Relaxed structures from a DFT study of the reaction O-H* + SiMe3(NMe2) → O-SiMe3* + HNMe2 (first ligand exchange) on amorphous Al2O3 with 7.2 OH per nm²

They can include metastable forms and reference structures, such as a clean host or a free molecule. Learned potentials proposed many of the starting structures, and made any amorphous part.

A slab (Al36C3H22O61Si), relaxed in r2SCAN+rVV10 with the first 52 atoms held:
123
Lattice="10.3634 0 0 -0.0736 10.699 0 0 0 30" pbc="T T F"
H 0.559 4.656 6
H 9.607 0.713 6.198
H 5.632 10.403 6.731
O 0.467 5.129 6.828
O 9.748 10.666 6.761
H 9.216 6.821 7.071
O 5.081 10.394 7.52
H 5.85 3.325 7.611
H 1.074 0.032 7.696
O 8.667 6.339 7.703
O 9.895 2.857 7.856
O 7.309 9.059 7.923
O 7.394 1.112 8.008
O 5.21 2.731 8.013
O 2.407 3.369 8.13
Al 9.449 4.684 8.081
Al 1.776 5.05 8.104
O 2.843 6.349 8.106
Al 8.641 10.293 8.097
O 1.708 0.529 8.281
Al 1.059 2.227 8.485
Al 5.694 1.061 8.626
O 7.882 4.029 8.639
O 9.609 8.793 8.656
Al 8.473 2.212 8.85
Al 5.698 9.097 8.78
Al 8.071 7.672 8.858
O 3.776 9.044 9.201
Al 3.864 3.176 9.336
O 0.419 4.942 9.326
O 9.387 0.712 9.424
Al 3.141 7.388 9.432
O 4.031 1.361 9.509
O 6.329 7.542 9.528
Al 2.936 10.63 9.5
O 5.972 10.427 9.972
Al 6.879 4.149 10.114
O 0.801 2.328 10.245
O 5.134 4.168 10.174
Al 10.305 8.272 10.16
O 1.593 7.613 10.329
O 9.011 7.104 10.36
O 7.605 2.534 10.503
O 2.728 4.054 10.619
Al 0.226 0.58 10.739
O 4.096 6.629 10.674
Al 0.954 4.024 10.782
O 1.936 10.629 10.955
O 7.274 5.504 11.122
Al 5.875 6.843 11.183
O 9.971 9.604 11.252
Al 4.009 4.947 11.604
Al 5.889 10.124 11.644
Al 8.892 5.934 11.701
O 10.051 4.543 11.95
Al 8.018 1.817 12.087
Al 1.985 7.268 12.083
O 9.746 1.329 12.21
O 6.371 8.449 12.193
O 4.388 10.531 12.506
O 6.894 0.554 12.574
O 2.475 5.65 12.566
O 5.234 5.97 12.622
O 0.261 7.419 12.661
Al 2.55 10.391 12.69
O 4.521 3.563 12.761
Al 10.089 9.121 12.898
O 2.732 8.531 13.067
O 7.64 3.127 13.179
O 2.306 1.423 13.32
O 8.605 5.923 13.511
O 0.876 10.22 13.532
Al 0.398 1.2 13.71
Al 3.494 2.585 13.818
Al 6.016 3.332 13.779
Al 9.66 4.353 13.805
Al 7.058 8.504 13.874
O 8.809 8.615 13.962
Al 5.331 0.228 14.054
O 0.297 2.909 14.342
Al 2.259 5.356 14.309
Al 5.125 6.138 14.326
O 5.071 1.911 14.497
O 0.539 5.504 14.523
Al 9.952 7.031 14.459
H 1.242 3.25 14.651
O 2.62 3.735 14.778
O 6.485 7.143 14.809
O 6.613 9.992 14.787
O 9.402 0.914 14.925
O 6.043 4.711 14.917
O 3.487 6.564 14.878
Al 2.839 8.331 14.941
O 3.866 9.993 14.916
Al 7.639 5.623 15.097
O 0.975 8.034 15.172
O 8.651 4.13 15.347
Al 8.04 10.655 15.654
Al 9.189 2.51 15.859
O 8.851 6.735 15.943
H 3.853 10.092 15.885
H 0.837 8.329 16.082
H 8.565 7.581 16.346
O 7.623 1.566 16.367
O 2.985 8.605 16.699
H 2.906 2.057 16.78
O 8.477 9.411 16.785
H 6.938 1.812 16.988
H 2.102 4.828 17.139
O 10.185 2.502 17.236
H 2.988 7.854 17.292
H 8.926 9.653 17.596
H 2.29 0.73 17.785
C 2.541 1.794 17.777
H 0.643 5.3 18.02
C 1.532 4.667 18.058
Si 1.06 2.859 18.216
H 3.366 1.946 18.479
H 2.153 4.994 18.897
C 0.543 2.51 19.979
H 0.269 1.459 20.108
H 10.04 3.114 20.258
H 1.345 2.732 20.688

A slab (Al36C3H22O61Si), relaxed in r2SCAN+rVV10 with the first 52 atoms held:
123
Lattice="10.3634 0 0 -0.0736 10.699 0 0 0 30" pbc="T T F"
H 0.559 4.656 6
H 9.607 0.713 6.198
H 5.632 10.403 6.731
O 0.467 5.129 6.828
O 9.748 10.666 6.761
H 9.216 6.821 7.071
O 5.081 10.394 7.52
H 5.85 3.325 7.611
H 1.074 0.032 7.696
O 8.667 6.339 7.703
O 9.895 2.857 7.856
O 7.309 9.059 7.923
O 7.394 1.112 8.008
O 5.21 2.731 8.013
O 2.407 3.369 8.13
Al 9.449 4.684 8.081
Al 1.776 5.05 8.104
O 2.843 6.349 8.106
Al 8.641 10.293 8.097
O 1.708 0.529 8.281
Al 1.059 2.227 8.485
Al 5.694 1.061 8.626
O 7.882 4.029 8.639
O 9.609 8.793 8.656
Al 8.473 2.212 8.85
Al 5.698 9.097 8.78
Al 8.071 7.672 8.858
O 3.776 9.044 9.201
Al 3.864 3.176 9.336
O 0.419 4.942 9.326
O 9.387 0.712 9.424
Al 3.141 7.388 9.432
O 4.031 1.361 9.509
O 6.329 7.542 9.528
Al 2.936 10.63 9.5
O 5.972 10.427 9.972
Al 6.879 4.149 10.114
O 0.801 2.328 10.245
O 5.134 4.168 10.174
Al 10.305 8.272 10.16
O 1.593 7.613 10.329
O 9.011 7.104 10.36
O 7.605 2.534 10.503
O 2.728 4.054 10.619
Al 0.226 0.58 10.739
O 4.096 6.629 10.674
Al 0.954 4.024 10.782
O 1.936 10.629 10.955
O 7.274 5.504 11.122
Al 5.875 6.843 11.183
O 9.971 9.604 11.252
Al 4.009 4.947 11.604
Al 5.887 10.119 11.641
Al 8.893 5.934 11.703
O 10.055 4.545 11.955
Al 8.012 1.815 12.087
Al 1.986 7.266 12.084
O 9.742 1.332 12.205
O 6.372 8.449 12.198
O 4.388 10.533 12.496
O 6.889 0.548 12.578
O 2.475 5.648 12.57
O 5.233 5.973 12.621
O 0.262 7.415 12.661
Al 2.553 10.396 12.692
O 4.506 3.57 12.76
Al 10.094 9.119 12.898
O 2.728 8.533 13.066
O 7.623 3.125 13.17
O 2.305 1.429 13.317
O 8.611 5.919 13.516
O 0.873 10.227 13.537
Al 0.393 1.208 13.703
Al 3.491 2.588 13.823
Al 6.005 3.342 13.766
Al 9.672 4.353 13.812
Al 7.062 8.512 13.881
Al 5.347 0.237 14.039
O 8.814 8.612 13.964
O 0.309 2.913 14.34
Al 2.267 5.352 14.313
Al 5.124 6.151 14.325
O 5.074 1.918 14.482
O 0.547 5.507 14.539
Al 9.952 7.031 14.463
H 1.251 3.247 14.653
O 2.631 3.737 14.803
O 6.488 7.148 14.81
O 6.621 10.002 14.798
O 9.375 0.933 14.9
O 6.036 4.718 14.908
O 3.485 6.572 14.88
Al 2.841 8.341 14.941
O 3.868 10.007 14.893
Al 7.636 5.617 15.097
O 0.972 8.044 15.179
O 8.642 4.112 15.336
Al 8.049 10.661 15.671
Al 9.155 2.492 15.875
O 8.85 6.721 15.945
H 3.861 10.122 15.861
H 0.766 8.464 16.023
H 8.57 7.565 16.354
O 7.646 1.515 16.515
O 3.033 8.634 16.687
O 8.543 9.398 16.762
H 4.554 1.508 17
O 10.129 2.493 17.293
H 2.931 7.911 17.305
H 0.452 3.149 17.409
H 6.129 4.09 17.381
H 8.912 9.651 17.61
H 5.117 10.655 17.598
C 5.128 1.031 17.798
Si 6.819 1.796 17.954
C 6.725 3.64 18.179
H 7.726 4.082 18.169
H 4.563 1.143 18.727
H 6.257 3.892 19.134
C 7.772 0.992 19.337
H 8.827 1.268 19.269
H 7.609 10.602 19.3
H 7.397 1.313 20.312

A slab (Al36C5H29NO61Si), relaxed in r2SCAN+rVV10 with the first 52 atoms held:
133
Lattice="10.3634 0 0 -0.0736 10.699 0 0 0 30" pbc="T T F"
H 0.559 4.656 6
H 9.607 0.713 6.199
H 5.632 10.403 6.731
O 0.467 5.129 6.829
O 9.748 10.666 6.761
H 9.216 6.821 7.071
O 5.081 10.394 7.52
H 5.85 3.325 7.611
H 1.074 0.032 7.696
O 8.667 6.339 7.703
O 9.895 2.857 7.856
O 7.309 9.059 7.923
O 7.394 1.112 8.008
O 5.21 2.731 8.013
O 2.407 3.369 8.13
Al 9.449 4.684 8.081
Al 1.776 5.05 8.104
O 2.843 6.349 8.106
Al 8.641 10.293 8.097
O 1.708 0.529 8.281
Al 1.059 2.227 8.485
Al 5.694 1.061 8.626
O 7.882 4.029 8.639
O 9.609 8.793 8.656
Al 8.473 2.212 8.85
Al 5.698 9.097 8.78
Al 8.071 7.672 8.858
O 3.776 9.044 9.201
Al 3.864 3.176 9.336
O 0.419 4.942 9.326
O 9.387 0.712 9.424
Al 3.141 7.388 9.432
O 4.031 1.361 9.509
O 6.329 7.542 9.528
Al 2.936 10.63 9.5
O 5.972 10.427 9.972
Al 6.879 4.149 10.114
O 0.801 2.328 10.245
O 5.134 4.168 10.174
Al 10.305 8.272 10.16
O 1.593 7.613 10.329
O 9.011 7.104 10.36
O 7.605 2.534 10.503
O 2.728 4.054 10.619
Al 0.226 0.58 10.739
O 4.096 6.629 10.674
Al 0.954 4.024 10.781
O 1.936 10.629 10.955
O 7.274 5.504 11.122
Al 5.875 6.843 11.183
O 9.971 9.604 11.252
Al 4.009 4.947 11.604
Al 5.908 10.127 11.649
Al 8.89 5.937 11.704
O 10.031 4.529 11.94
Al 8.037 1.831 12.088
Al 1.987 7.265 12.073
O 9.757 1.331 12.209
O 6.369 8.438 12.2
O 4.402 10.54 12.505
O 6.896 0.58 12.587
O 2.469 5.646 12.561
O 5.239 5.969 12.624
O 0.268 7.429 12.645
Al 2.566 10.399 12.677
O 4.542 3.562 12.774
Al 10.102 9.126 12.9
O 2.748 8.533 13.037
O 7.707 3.142 13.221
O 2.317 1.442 13.33
O 8.594 5.965 13.492
O 0.903 10.225 13.516
Al 0.426 1.207 13.696
Al 3.507 2.602 13.846
Al 6.045 3.347 13.793
Al 9.514 4.366 13.807
Al 7.056 8.42 13.881
O 8.798 8.664 13.958
Al 5.353 0.222 14.05
Al 2.225 5.348 14.298
Al 5.131 6.113 14.326
O 0.228 2.916 14.362
Al 9.917 6.991 14.4
O 5.094 1.909 14.516
O 0.502 5.466 14.517
H 1.145 3.277 14.66
O 2.62 3.745 14.806
O 6.608 9.932 14.774
O 9.456 0.873 14.905
O 3.477 6.561 14.861
O 6.453 7.124 14.903
Al 2.82 8.324 14.893
O 3.878 9.975 14.908
O 5.994 4.683 14.968
O 0.966 8.01 15.106
O 8.613 4.142 15.431
Al 8.092 10.57 15.549
Al 7.531 5.608 15.569
Al 9.164 2.472 15.817
O 8.901 6.816 15.927
H 3.856 10.048 15.878
H 0.851 8.251 16.034
O 7.609 1.476 16.241
H 8.692 7.691 16.32
H 6.806 1.722 16.695
O 2.897 8.6 16.673
O 8.599 9.436 16.78
H 5.663 8.336 16.873
H 3.907 5.503 16.957
H 6.001 3.651 17.178
H 3.047 7.824 17.211
O 10.019 2.431 17.32
H 0.437 2.971 17.434
H 9.275 9.776 17.371
N 7.079 5.418 17.639
H 7.673 3.399 17.785
C 6.759 3.982 17.888
H 9.176 5.192 17.879
C 5.859 8.178 17.932
C 4.116 5.592 18.023
H 6.843 8.598 18.149
C 8.349 5.687 18.388
Si 5.747 6.402 18.428
H 8.548 6.756 18.427
H 4.05 4.595 18.463
H 3.313 6.183 18.475
H 5.112 8.741 18.5
H 6.392 3.832 18.909
H 8.269 5.297 19.406
C 5.967 6.301 20.285
H 6.834 6.865 20.633
H 6.044 5.284 20.674
H 5.083 6.753 20.742

A slab (Al36C5H29NO61Si), relaxed in r2SCAN+rVV10 with the first 52 atoms held:
133
Lattice="10.3634 0 0 -0.0736 10.699 0 0 0 30" pbc="T T F"
H 0.559 4.656 6
H 9.607 0.713 6.199
H 5.632 10.403 6.731
O 0.467 5.129 6.829
O 9.748 10.666 6.761
H 9.216 6.821 7.071
O 5.081 10.394 7.52
H 5.85 3.325 7.611
H 1.074 0.032 7.696
O 8.667 6.339 7.703
O 9.895 2.857 7.856
O 7.309 9.059 7.923
O 7.394 1.112 8.008
O 5.21 2.731 8.013
O 2.407 3.369 8.13
Al 9.449 4.684 8.081
Al 1.776 5.05 8.104
O 2.843 6.349 8.106
Al 8.641 10.293 8.097
O 1.708 0.529 8.281
Al 1.059 2.227 8.485
Al 5.694 1.061 8.626
O 7.882 4.029 8.639
O 9.609 8.793 8.656
Al 8.473 2.212 8.85
Al 5.698 9.097 8.78
Al 8.071 7.672 8.858
O 3.776 9.044 9.201
Al 3.864 3.176 9.336
O 0.419 4.942 9.326
O 9.387 0.712 9.424
Al 3.141 7.388 9.432
O 4.031 1.361 9.509
O 6.329 7.542 9.528
Al 2.936 10.63 9.5
O 5.972 10.427 9.972
Al 6.879 4.149 10.114
O 0.801 2.328 10.245
O 5.134 4.168 10.174
Al 10.305 8.272 10.16
O 1.593 7.613 10.329
O 9.011 7.104 10.36
O 7.605 2.534 10.503
O 2.728 4.054 10.619
Al 0.226 0.58 10.739
O 4.096 6.629 10.674
Al 0.954 4.024 10.781
O 1.936 10.629 10.955
O 7.274 5.504 11.122
Al 5.875 6.843 11.183
O 9.971 9.604 11.252
Al 4.009 4.947 11.604
Al 5.912 10.124 11.648
Al 8.891 5.939 11.706
O 10.029 4.529 11.941
Al 8.038 1.833 12.087
Al 1.982 7.265 12.075
O 9.757 1.335 12.203
O 6.375 8.437 12.205
O 4.405 10.537 12.497
O 6.896 0.583 12.585
O 2.461 5.641 12.551
O 5.238 5.969 12.627
O 0.258 7.422 12.644
Al 2.568 10.395 12.68
O 4.54 3.559 12.762
Al 10.102 9.121 12.902
O 2.738 8.534 13.044
O 7.705 3.15 13.215
O 2.315 1.443 13.324
O 8.59 5.963 13.497
O 0.899 10.226 13.519
Al 0.427 1.214 13.687
Al 3.507 2.601 13.834
Al 6.041 3.354 13.779
Al 9.503 4.363 13.809
Al 7.053 8.421 13.891
Al 5.361 0.225 14.041
O 8.801 8.667 13.981
Al 2.224 5.345 14.288
Al 5.114 6.122 14.329
O 0.229 2.925 14.35
Al 9.912 6.984 14.412
O 5.097 1.912 14.502
O 0.505 5.471 14.522
H 1.141 3.282 14.653
O 2.631 3.747 14.803
O 3.456 6.574 14.837
O 6.616 9.943 14.773
O 9.458 0.883 14.886
O 6.443 7.124 14.908
Al 2.816 8.333 14.911
O 3.877 9.994 14.89
O 5.971 4.678 14.967
O 0.944 8.03 15.134
O 8.595 4.127 15.44
Al 8.114 10.565 15.539
Al 7.503 5.59 15.572
Al 9.18 2.467 15.834
O 8.896 6.781 15.94
H 0.657 8.58 15.873
H 3.823 10.124 15.852
O 7.672 1.448 16.31
H 8.702 7.661 16.324
O 2.996 8.639 16.669
O 8.656 9.413 16.741
H 6.885 1.695 16.796
H 5.413 2.764 16.797
H 3.485 4.941 16.933
O 10.114 2.435 17.289
H 6.108 7.546 17.338
H 2.539 8.055 17.273
H 0.468 3.061 17.384
H 4.033 6.55 17.401
H 9.022 9.791 17.543
N 6.962 5.604 17.623
C 3.926 5.522 17.745
C 5.469 2.92 17.877
H 9.063 5.528 17.902
C 6.786 7.04 18.022
H 7.745 7.549 17.993
H 8.251 4 18.223
H 6.296 2.378 18.34
H 4.547 2.512 18.303
Si 5.504 4.727 18.306
C 8.171 5.081 18.338
H 3.221 5.52 18.582
H 6.4 7.12 19.042
H 8.123 5.331 19.401
C 5.607 4.795 20.178
H 6.453 4.235 20.578
H 4.698 4.318 20.556
H 5.634 5.801 20.6

A slab (Al36C5H29NO61Si), relaxed in r2SCAN+rVV10 with the first 52 atoms held:
133
Lattice="10.3634 0 0 -0.0736 10.699 0 0 0 30" pbc="T T F"
H 0.559 4.656 6
H 9.607 0.713 6.199
H 5.632 10.403 6.731
O 0.467 5.129 6.829
O 9.748 10.666 6.761
H 9.216 6.821 7.071
O 5.081 10.394 7.52
H 5.85 3.325 7.611
H 1.074 0.032 7.696
O 8.667 6.339 7.703
O 9.895 2.857 7.856
O 7.309 9.059 7.923
O 7.394 1.112 8.008
O 5.21 2.731 8.013
O 2.407 3.369 8.13
Al 9.449 4.684 8.081
Al 1.776 5.05 8.104
O 2.843 6.349 8.106
Al 8.641 10.293 8.097
O 1.708 0.529 8.281
Al 1.059 2.227 8.485
Al 5.694 1.061 8.626
O 7.882 4.029 8.639
O 9.609 8.793 8.656
Al 8.473 2.212 8.85
Al 5.698 9.097 8.78
Al 8.071 7.672 8.858
O 3.776 9.044 9.201
Al 3.864 3.176 9.336
O 0.419 4.942 9.326
O 9.387 0.712 9.424
Al 3.141 7.388 9.432
O 4.031 1.361 9.509
O 6.329 7.542 9.528
Al 2.936 10.63 9.5
O 5.972 10.427 9.972
Al 6.879 4.149 10.114
O 0.801 2.328 10.245
O 5.134 4.168 10.174
Al 10.305 8.272 10.16
O 1.593 7.613 10.329
O 9.011 7.104 10.36
O 7.605 2.534 10.503
O 2.728 4.054 10.619
Al 0.226 0.58 10.739
O 4.096 6.629 10.674
Al 0.954 4.024 10.781
O 1.936 10.629 10.955
O 7.274 5.504 11.122
Al 5.875 6.843 11.183
O 9.971 9.604 11.252
Al 4.009 4.947 11.604
Al 5.887 10.117 11.641
Al 8.89 5.934 11.703
O 10.055 4.55 11.951
Al 8.014 1.815 12.088
Al 1.991 7.267 12.084
O 9.741 1.322 12.213
O 6.375 8.447 12.196
O 4.386 10.529 12.496
O 6.885 0.552 12.575
O 2.48 5.649 12.571
O 5.235 5.973 12.619
O 0.273 7.422 12.666
Al 2.55 10.397 12.689
O 4.515 3.569 12.76
Al 10.093 9.123 12.897
O 2.736 8.533 13.067
O 7.635 3.123 13.177
O 2.309 1.424 13.327
O 8.613 5.926 13.514
O 0.876 10.224 13.536
Al 0.388 1.202 13.72
Al 3.494 2.589 13.821
Al 6.014 3.334 13.773
Al 9.673 4.359 13.809
Al 7.068 8.508 13.88
Al 5.349 0.234 14.032
O 8.818 8.607 13.959
O 0.31 2.918 14.319
Al 2.271 5.351 14.313
Al 5.132 6.143 14.322
O 5.074 1.911 14.478
O 0.552 5.51 14.538
Al 9.961 7.039 14.459
H 1.237 3.244 14.647
O 2.648 3.741 14.809
O 6.49 7.145 14.813
O 6.616 9.993 14.787
O 9.398 0.924 14.942
O 6.042 4.713 14.91
O 3.496 6.566 14.884
Al 2.853 8.334 14.935
O 3.886 9.991 14.907
Al 7.64 5.629 15.107
O 0.992 8.041 15.184
O 8.655 4.138 15.337
Al 8.009 10.692 15.682
Al 9.108 2.503 15.883
O 8.863 6.744 15.945
H 3.913 10.048 15.879
H 0.836 8.363 16.08
H 8.568 7.587 16.347
O 7.58 1.58 16.38
O 3.042 8.602 16.698
H 4.15 1.787 16.833
O 8.448 9.434 16.806
H 6.858 1.848 17.042
H 4.514 3.484 17.088
O 10.091 2.531 17.301
H 3.091 7.841 17.277
H 0.328 3.264 17.435
C 4.427 2.522 17.592
H 7.737 4.599 17.609
H 6.05 5.184 17.586
H 8.947 9.689 17.583
H 5.31 0.083 17.985
N 5.703 2.14 18.21
C 6.87 4.85 18.227
H 3.611 2.571 18.326
C 5.607 0.788 18.769
H 7.157 5.689 18.865
H 6.574 0.469 19.157
H 8.622 2.323 19.329
Si 6.392 3.381 19.277
H 4.86 0.715 19.571
C 7.909 2.67 20.083
H 4.281 4.431 20.077
C 5.119 3.908 20.542
H 8.408 3.453 20.661
H 7.683 1.852 20.77
H 4.714 3.056 21.095
H 5.566 4.588 21.271

A slab (Al36C5H29NO61Si), relaxed in r2SCAN+rVV10 with the first 52 atoms held:
133
Lattice="10.3634 0 0 -0.0736 10.699 0 0 0 30" pbc="T T F"
H 0.559 4.656 6
H 9.607 0.713 6.198
H 5.632 10.403 6.731
O 0.467 5.129 6.828
O 9.748 10.666 6.761
H 9.216 6.821 7.071
O 5.081 10.394 7.52
H 5.85 3.325 7.611
H 1.074 0.032 7.696
O 8.667 6.339 7.703
O 9.895 2.857 7.856
O 7.309 9.059 7.923
O 7.394 1.112 8.008
O 5.21 2.731 8.013
O 2.407 3.369 8.13
Al 9.449 4.684 8.081
Al 1.776 5.05 8.104
O 2.843 6.349 8.106
Al 8.641 10.293 8.097
O 1.708 0.529 8.281
Al 1.059 2.227 8.485
Al 5.694 1.061 8.626
O 7.882 4.029 8.639
O 9.609 8.793 8.656
Al 8.473 2.212 8.85
Al 5.698 9.097 8.78
Al 8.071 7.672 8.858
O 3.776 9.044 9.201
Al 3.864 3.176 9.336
O 0.419 4.942 9.326
O 9.387 0.712 9.424
Al 3.141 7.388 9.432
O 4.031 1.361 9.509
O 6.329 7.542 9.528
Al 2.936 10.63 9.5
O 5.972 10.427 9.972
Al 6.879 4.149 10.114
O 0.801 2.328 10.245
O 5.134 4.168 10.174
Al 10.305 8.272 10.16
O 1.593 7.613 10.329
O 9.011 7.104 10.36
O 7.605 2.534 10.503
O 2.728 4.054 10.619
Al 0.226 0.58 10.739
O 4.096 6.629 10.674
Al 0.954 4.024 10.782
O 1.936 10.629 10.955
O 7.274 5.504 11.122
Al 5.875 6.843 11.183
O 9.971 9.604 11.252
Al 4.009 4.947 11.604
Al 5.903 10.131 11.649
Al 8.889 5.937 11.71
O 10.034 4.532 11.944
Al 8.04 1.829 12.088
Al 1.991 7.264 12.078
O 9.757 1.331 12.201
O 6.371 8.447 12.2
O 4.397 10.535 12.51
O 6.89 0.586 12.584
O 2.469 5.643 12.565
O 5.235 5.969 12.611
O 0.273 7.428 12.655
Al 2.559 10.393 12.684
O 4.539 3.56 12.769
Al 10.098 9.124 12.9
O 2.75 8.526 13.056
O 7.721 3.138 13.228
O 2.31 1.436 13.325
O 8.598 5.955 13.507
O 0.894 10.223 13.525
Al 0.413 1.205 13.691
Al 3.504 2.595 13.834
Al 6.049 3.334 13.781
Al 9.517 4.364 13.814
Al 7.061 8.446 13.879
O 8.806 8.649 13.965
Al 5.346 0.224 14.054
Al 2.23 5.338 14.301
Al 5.139 6.111 14.309
O 0.23 2.915 14.357
Al 9.925 6.994 14.412
O 5.089 1.909 14.505
O 0.508 5.468 14.529
H 1.161 3.27 14.648
O 2.604 3.726 14.8
O 6.612 9.956 14.786
O 9.407 0.888 14.873
O 6.025 4.686 14.919
O 3.489 6.534 14.87
O 6.454 7.135 14.866
Al 2.849 8.307 14.917
O 3.876 9.979 14.917
O 0.988 8.007 15.141
O 8.626 4.147 15.466
Al 7.532 5.618 15.541
Al 8.068 10.612 15.59
Al 9.201 2.481 15.817
O 8.9 6.816 15.941
H 3.877 10.062 15.886
H 0.826 8.3 16.045
O 7.641 1.524 16.324
H 8.686 7.692 16.322
O 3.028 8.556 16.688
O 8.561 9.464 16.811
H 7.017 1.724 17.02
H 5.85 7.553 17.031
H 4.738 5.441 17.065
O 10.179 2.356 17.24
H 0.608 2.885 17.325
H 5.621 3.939 17.297
H 2.95 7.788 17.254
H 9.2 9.804 17.442
N 6.791 5.708 17.538
H 10.028 5.182 17.569
C 5.509 4.955 17.663
C 6.457 7.141 17.834
H 7.36 7.742 17.917
H 8.349 2.721 18.466
C 9.694 5.582 18.525
H 9.854 6.662 18.519
H 5.17 4.94 18.705
H 5.897 7.21 18.769
Si 7.926 5.138 18.875
H 6.705 2.958 19.159
C 7.74 3.305 19.155
H 10.304 5.15 19.326
H 8.143 3.102 20.153
C 7.404 5.978 20.467
H 7.58 7.054 20.464
H 6.357 5.806 20.728
H 8.008 5.55 21.272

A slab (Al36C3H22O61Si), relaxed in r2SCAN+rVV10 with the first 52 atoms held:
123
Lattice="10.3634 0 0 -0.0736 10.699 0 0 0 30" pbc="T T F"
H 0.559 4.656 6
H 9.607 0.713 6.199
H 5.632 10.403 6.731
O 0.467 5.129 6.829
O 9.748 10.666 6.761
H 9.216 6.821 7.071
O 5.081 10.394 7.52
H 5.85 3.325 7.611
H 1.074 0.032 7.696
O 8.667 6.339 7.703
O 9.895 2.857 7.856
O 7.309 9.059 7.923
O 7.394 1.112 8.008
O 5.21 2.731 8.013
O 2.407 3.369 8.13
Al 9.449 4.684 8.081
Al 1.776 5.05 8.104
O 2.843 6.349 8.106
Al 8.641 10.293 8.097
O 1.708 0.529 8.281
Al 1.059 2.227 8.485
Al 5.694 1.061 8.626
O 7.882 4.029 8.639
O 9.609 8.793 8.656
Al 8.473 2.212 8.85
Al 5.698 9.097 8.78
Al 8.071 7.672 8.858
O 3.776 9.044 9.201
Al 3.864 3.176 9.336
O 0.419 4.942 9.326
O 9.387 0.712 9.424
Al 3.141 7.388 9.432
O 4.031 1.361 9.509
O 6.329 7.542 9.528
Al 2.936 10.63 9.5
O 5.972 10.427 9.972
Al 6.879 4.149 10.114
O 0.801 2.328 10.245
O 5.134 4.168 10.174
Al 10.305 8.272 10.16
O 1.593 7.613 10.329
O 9.011 7.104 10.36
O 7.605 2.534 10.503
O 2.728 4.054 10.619
Al 0.226 0.58 10.739
O 4.096 6.629 10.674
Al 0.954 4.024 10.781
O 1.936 10.629 10.955
O 7.274 5.504 11.122
Al 5.875 6.843 11.183
O 9.971 9.604 11.252
Al 4.009 4.947 11.604
Al 5.887 10.12 11.642
Al 8.893 5.933 11.703
O 10.055 4.544 11.954
Al 8.014 1.815 12.087
Al 1.987 7.266 12.084
O 9.743 1.331 12.206
O 6.372 8.45 12.198
O 4.389 10.534 12.499
O 6.89 0.549 12.577
O 2.476 5.648 12.57
O 5.234 5.972 12.62
O 0.264 7.415 12.661
Al 2.553 10.396 12.691
O 4.508 3.568 12.761
Al 10.094 9.119 12.898
O 2.729 8.533 13.065
O 7.628 3.125 13.171
O 2.307 1.427 13.321
O 8.611 5.918 13.515
O 0.874 10.226 13.536
Al 0.394 1.207 13.705
Al 3.493 2.588 13.825
Al 6.008 3.341 13.767
Al 9.67 4.352 13.811
Al 7.063 8.513 13.881
Al 5.346 0.236 14.043
O 8.815 8.61 13.963
O 0.31 2.913 14.338
Al 2.267 5.352 14.313
Al 5.126 6.15 14.323
O 5.076 1.917 14.486
O 0.546 5.506 14.537
Al 9.953 7.031 14.461
H 1.251 3.247 14.652
O 2.632 3.737 14.803
O 6.489 7.148 14.81
O 6.624 10.004 14.798
O 9.38 0.932 14.905
O 6.039 4.718 14.906
O 3.488 6.57 14.878
Al 2.843 8.338 14.938
O 3.876 9.998 14.9
Al 7.638 5.618 15.097
O 0.974 8.042 15.175
O 8.643 4.114 15.339
Al 8.048 10.664 15.674
Al 9.157 2.494 15.878
O 8.852 6.723 15.945
H 3.876 10.101 15.869
H 0.79 8.428 16.041
H 8.572 7.569 16.353
O 7.649 1.519 16.517
O 3.021 8.621 16.689
O 8.526 9.399 16.771
H 4.558 1.399 17
O 10.137 2.498 17.292
H 6.031 4.04 17.334
H 2.957 7.887 17.298
H 0.449 3.165 17.412
H 8.93 9.652 17.602
H 5.2 10.57 17.574
C 5.155 0.938 17.79
Si 6.806 1.783 17.95
C 6.624 3.622 18.151
H 7.603 4.11 18.163
H 4.587 1.008 18.721
H 6.122 3.86 19.092
C 7.786 1.043 19.349
H 8.823 1.382 19.298
H 7.692 10.649 19.317
H 7.372 1.344 20.315
